Relaxed point defects in Zr2CrAs2O12 (Pbcn)

Each is one defect in a periodic cell, named by the atoms that it adds and removes. Nearby atoms may have rearranged, and its site needn't be the most stable one. Unless it was free, the lattice is the bulk crystal's, which may come from another functional.

One interstitial Cu atom (As8Cr4CuO48Zr8, net moment 1 μB), relaxed in r2SCAN with the lattice free:
69
Lattice="0.0331 9.3283 -0.0073 0.0195 9.3209 9.3249 12.9105 18.7022 -0.0335" pbc="T T T"
O 3.539 12.288 0.027
O 9.994 20.33 0.167
Zr 7.967 21.105 0.275
Zr 11.398 25.758 0.282
O 0.426 7.695 0.528
O 6.144 12.549 0.711
O 4.482 14.721 0.864
As 1.892 8.346 0.999
O 1.856 10.023 0.973
As 4.58 13.068 1.071
O 0.956 3.583 1.246
O 5.674 17.398 1.272
O 7.45 19.398 1.467
O 11.807 24.121 1.539
Cu 10.831 21.046 1.791
O 10.726 17.491 1.917
O 8.862 21.883 2.035
Cr 6.434 18.413 2.305
Cr 12.869 23.071 2.294
O 2.241 7.849 2.561
O 4.237 12.701 2.666
O 5.315 19.324 3.081
O 11.925 21.853 3.074
O 0.869 5.257 3.394
O 7.311 17.538 3.379
As 11.047 27.051 3.546
As 8.343 22.304 3.598
O 8.18 23.968 3.667
O 10.896 28.711 3.808
O 6.904 21.529 3.904
O 12.575 26.521 3.958
Zr 1.557 7.052 4.294
Zr 4.896 11.744 4.338
O 9.916 26.245 4.475
O 3.413 15.528 4.63
O 9.522 21.814 4.674
O 3.023 11.105 4.799
Zr 8.042 25.571 4.92
Zr 11.391 30.308 5.022
O 6.044 15.798 5.298
O 0.356 10.871 5.353
O 2.007 8.668 5.467
O 4.796 13.361 5.55
As 1.892 10.309 5.745
As 4.61 15.024 5.675
O 5.694 19.839 5.9
O 12.043 32.116 5.91
O 0.931 15.389 6.1
O 7.646 17.996 6.176
O 8.688 24.622 6.598
O 10.663 29.571 6.785
Cr 0.089 14.293 6.963
Cr 6.568 18.94 6.959
O 4.194 15.382 7.259
O 2.191 10.609 7.366
O 1.125 13.284 7.729
O 5.541 17.994 7.809
O 7.407 19.95 7.988
O 12.058 33.781 8.022
As 8.37 24.333 8.221
O 11.07 27.378 8.348
As 11.1 29.04 8.313
O 8.483 22.673 8.469
O 6.833 24.858 8.609
O 12.56 29.709 8.759
Zr 4.902 16.26 8.944
Zr 1.614 11.608 9.053
O 9.487 25.096 9.198
O 3.105 17.137 9.282
